Relaxed surfaces of Ta7Hf9N24 (R-3)

Miller indices refer to the conventional cell with roughly a = 14.0 Å, c = 8.6 Å. A slab's termination, or an adsorbate's site, needn't be the most stable one. Unless it was free, the lattice is the bulk crystal's, which may come from another functional.

A (40-41) slab (36 Hf, 96 N and 28 Ta atoms), relaxed in r2SCAN:
160
Lattice="14.0074 0 0 6.9545 12.159 0 0 0 25.6748" pbc="T T F"
N 8.595 9.215 7.498
N 10.225 12.117 7.513
N 12.207 9.058 7.591
N 10.725 6.132 7.742
N 6.85 0.055 7.788
N 8.694 2.871 7.848
N 6.837 11.947 7.912
N 5.357 2.775 8
N 12.102 2.987 7.958
N 19.295 9.457 8.047
N 17.614 12.093 8.118
N 13.749 6.251 8.214
Hf 10.364 10.093 8.241
Hf 8.69 0.893 8.271
Hf 10.278 4.117 8.338
Hf 8.964 7.306 8.393
Ta 13.46 10.357 8.435
Ta 12.435 1.08 8.459
Ta 12.052 7.263 8.52
Ta 1.733 0.501 8.56
Hf 4.933 0.877 8.55
Hf 6.957 3.891 8.63
Hf 13.885 4.078 8.622
Ta 7.133 9.94 8.604
N 15.979 4.825 8.739
N 17.09 8.018 8.718
Ta 17.579 10.142 8.67
Hf 3.817 3.849 8.891
N 5.367 5.338 8.949
Ta 15.555 6.767 8.902
Hf 5.179 7.374 8.879
N 15.432 10.231 9.217
N 14.314 2.02 9.256
N 8.53 5.348 9.268
N 7.162 7.9 9.316
N 3.042 1.836 9.459
N 10.333 8.263 9.477
N 14.574 9.004 9.483
N 12.035 11.003 9.535
N 8.836 11.061 9.619
N 8.7 1.122 10.334
N 12.09 0.969 10.391
N 10.522 3.895 10.376
N 13.756 4.262 10.623
N 12.385 6.862 10.614
N 17.848 10.203 10.586
N 6.862 3.703 10.7
N 15.618 6.784 10.835
N 6.594 10.16 10.802
N 5.371 1.384 10.884
N 4.992 7.189 10.925
N 3.808 4.048 10.97
Ta 8.749 4.79 11.13
Ta 13.767 2.17 11.177
Ta 5.511 5.204 11.247
Hf 15.887 11.278 11.218
Hf 15.752 4.675 11.306
Hf 17.162 8.242 11.283
Ta 3.495 1.905 11.398
Hf 10.445 2.019 11.407
Hf 6.983 8.134 11.379
Hf 13.899 8.131 11.381
Hf 10.709 7.963 11.516
Ta 7.176 1.8 11.635
Hf 11.958 4.979 11.551
Hf 12.132 11.421 11.608
Ta 19.252 11.424 11.614
Ta 8.413 10.948 11.66
N 10.098 12.124 11.849
N 8.865 9.006 11.864
N 12.283 9.335 11.924
N 1.536 2.644 12.029
N 14.044 0.308 12.127
N 7.274 6.02 12.054
N 10.068 5.972 12.132
N 14.145 11.947 12.137
N 15.567 9.389 12.166
N 10.402 0.102 12.376
N 12.198 2.877 12.384
N 8.831 3.017 12.432
N 5.078 5.051 13.242
N 15.718 5.191 13.291
N 17.514 7.966 13.299
N 3.841 2.096 13.543
N 13.872 7.76 13.548
N 6.719 8.28 13.538
N 19.304 10.838 13.509
N 6.635 2.048 13.621
N 12.373 5.424 13.646
N 10.766 8.103 13.826
N 8.58 10.892 13.751
N 11.998 11.221 13.811
Ta 6.733 6.268 14.04
Ta 12.451 9.279 14.014
Hf 1.951 3.089 14.124
Hf 8.731 8.806 14.067
Ta 15.619 8.803 14.061
Hf 3.2 0.105 14.158
Hf 3.464 6.049 14.268
Ta 10.414 6.163 14.277
Hf 6.964 12.096 14.294
Hf 13.88 12.093 14.296
Ta 8.398 2.864 14.428
Hf 12.164 3.393 14.369
Hf 17.708 11.985 14.391
Ta 5.16 3.278 14.545
Ta 14.149 5.898 14.498
Hf 18.984 8.949 14.457
N 10.101 4.02 14.705
N 8.917 0.879 14.75
N 12.299 1.284 14.839
N 8.538 6.684 14.791
N 14.27 10.067 14.873
N 7.047 4.365 14.975
N 1.524 1.206 15.06
N 14.16 3.806 15.052
N 17.023 10.024 15.088
N 3.387 4.173 15.298
N 5.209 6.946 15.341
N 15.827 7.099 15.284
N 8.828 9.224 16.14
N 12.028 9.166 16.056
N 10.867 6.232 16.216
N 20.297 11.223 16.192
N 10.53 11.964 16.198
N 6.747 0.168 16.358
N 5.379 2.72 16.407
N 13.602 6.048 16.419
N 19.439 9.996 16.458
N 8.542 2.73 16.726
Hf 8.73 0.694 16.796
Ta 12.362 1.301 16.773
Hf 10.092 4.219 16.784
N 11.937 3.243 16.936
N 10.826 0.05 16.957
Hf 6.952 4.177 17.045
Ta 17.292 10.085 17.005
Hf 14.032 3.99 17.052
Hf 8.976 7.191 17.125
Ta 12.176 7.567 17.115
Ta 13.731 10.287 17.071
Ta 1.857 0.805 17.155
Ta 15.481 6.988 17.216
Ta 7.403 9.87 17.24
Hf 4.946 0.762 17.282
Hf 3.631 3.951 17.337
Hf 5.219 7.175 17.404
Hf 10.5 10.134 17.433
N 14.167 1.817 17.461
N 17.257 8.134 17.556
N 15.576 10.77 17.628
N 15.814 5.081 17.717
N 8.552 5.293 17.675
N 5.215 5.197 17.827
N 14.026 8.28 17.762
N 3.184 1.936 17.933
N 7.059 8.013 17.887
N 8.656 11.169 18.084
N 10.638 8.11 18.161
N 12.269 11.012 18.177

A (0001) slab (36 Hf, 96 N and 28 Ta atoms), relaxed in r2SCAN:
160
Lattice="14.0565 0 0 7.0282 12.1733 0 0 0 25.7052" pbc="T T F"
N 1.631 0.906 7.57
N 12.456 0.96 7.57
N 6.997 10.307 7.57
N 14.342 4.161 7.926
N 10.489 9.845 7.926
N 17.338 10.34 7.926
N 8.871 0.911 8.019
N 3.382 4.035 8.019
N 15.596 7.039 7.994
N 8.832 7.227 8.019
N 12.354 7.32 7.994
N 14.219 9.987 7.994
Ta 0 0 8.266
Hf 12.688 2.869 8.463
Ta 13.882 6.026 8.45
Ta 15.953 9.01 8.45
Ta 12.334 9.311 8.45
Hf 19.284 9.554 8.463
Hf 10.197 11.924 8.463
Hf 10.737 0.185 8.608
Hf 1.82 2.782 8.608
Hf 17.475 6.024 8.638
Hf 10.536 6.201 8.638
Hf 8.528 9.206 8.608
Hf 14.159 12.122 8.638
N 6.642 2.116 8.932
N 8.902 4.694 8.932
N 5.54 5.363 8.932
Ta 8.821 2.707 8.979
Ta 4.963 3.181 8.979
Ta 7.302 6.285 8.979
N 12.098 4.834 9.18
N 17.878 8.06 9.18
N 12.194 11.453 9.18
N 3.692 1.679 9.321
N 10.756 2.358 9.321
N 6.637 8.136 9.321
N 13.992 1.843 9.634
N 19.521 11.196 9.634
N 8.657 11.308 9.634
N 14.144 6.32 10.393
N 12.458 8.937 10.393
N 15.568 9.089 10.393
N 7.384 0.002 10.685
N 3.338 5.778 10.685
N 10.363 6.394 10.685
N 10.26 0.01 10.803
N 1.907 3.282 10.803
N 8.918 8.881 10.803
N 8.563 2.819 10.932
N 5.188 3.348 10.932
N 7.334 6.006 10.932
Hf 12.294 5.336 11.189
Hf 17.344 7.979 11.189
Hf 12.531 11.031 11.189
Ta 6.677 1.842 11.263
Ta 9.122 4.862 11.263
Ta 5.285 5.469 11.263
Hf 3.414 1.987 11.429
Hf 10.629 1.963 11.429
Hf 7.042 8.223 11.429
Ta 14.056 8.116 11.529
Ta 14.345 2.156 11.568
Hf 15.532 5.153 11.611
Hf 10.754 8.319 11.611
Ta 8.751 10.845 11.568
Hf 15.884 10.874 11.611
Ta 19.073 11.346 11.568
N 1.764 0.756 11.906
N 12.52 1.15 11.906
N 6.801 10.268 11.906
N 5.145 0.778 12.036
N 10.81 4.067 12.036
N 5.13 7.328 12.036
N 13.721 4.048 12.107
N 17.747 9.858 12.107
N 10.702 10.44 12.107
N 12.533 7.152 12.522
N 15.653 7.278 12.522
N 13.984 9.917 12.522
N 7.101 2.256 13.183
N 5.432 4.896 13.183
N 8.552 5.021 13.183
N 10.383 1.733 13.599
N 3.338 2.315 13.599
N 7.364 8.125 13.599
N 15.955 4.845 13.67
N 10.275 8.106 13.67
N 15.939 11.395 13.67
N 14.284 1.906 13.799
N 8.565 11.023 13.799
N 19.321 11.417 13.799
Ta 2.011 0.828 14.137
Hf 5.201 1.299 14.094
Ta 12.334 1.328 14.137
Hf 10.331 3.854 14.094
Hf 5.553 7.02 14.094
Ta 6.739 10.018 14.137
Ta 7.028 4.058 14.176
Hf 14.043 3.95 14.276
Hf 10.456 10.21 14.276
Hf 17.671 10.186 14.276
Ta 15.8 6.704 14.442
Ta 11.963 7.312 14.442
Ta 14.407 10.331 14.442
Hf 8.554 1.142 14.516
Hf 3.74 4.195 14.516
Hf 8.791 6.837 14.516
N 13.751 6.167 14.773
N 15.896 8.825 14.773
N 12.522 9.354 14.773
N 12.167 3.292 14.903
N 19.178 8.891 14.903
N 10.824 12.163 14.903
N 10.722 5.779 15.02
N 17.747 6.396 15.02
N 13.701 12.172 15.02
N 5.517 3.084 15.313
N 8.627 3.236 15.313
N 6.941 5.853 15.313
N 12.428 0.865 16.071
N 1.564 0.978 16.071
N 7.093 10.33 16.071
N 14.448 4.037 16.384
N 10.329 9.816 16.384
N 17.393 10.494 16.384
N 8.891 0.721 16.525
N 3.207 4.113 16.525
N 8.987 7.339 16.525
Ta 13.783 5.888 16.727
Ta 16.122 8.992 16.727
Ta 12.264 9.466 16.727
N 15.545 6.811 16.773
N 12.182 7.479 16.773
N 14.442 10.057 16.773
Hf 6.926 0.051 17.067
Hf 12.557 2.968 17.097
Hf 10.549 5.973 17.067
Hf 3.61 6.149 17.067
Hf 19.264 9.391 17.097
Hf 10.348 11.988 17.097
Hf 10.888 0.25 17.242
Hf 1.801 2.619 17.242
Hf 8.396 9.304 17.242
Ta 8.751 2.862 17.255
Ta 5.132 3.164 17.255
Ta 7.202 6.147 17.255
Ta 0 0 17.439
N 6.866 2.186 17.711
N 8.73 4.853 17.711
N 12.253 4.946 17.686
N 5.488 5.134 17.711
N 17.703 8.138 17.686
N 12.214 11.262 17.686
N 3.746 1.833 17.779
N 10.596 2.328 17.779
N 6.743 8.012 17.779
N 14.087 1.866 18.135
N 8.629 11.214 18.135
N 19.453 11.267 18.135
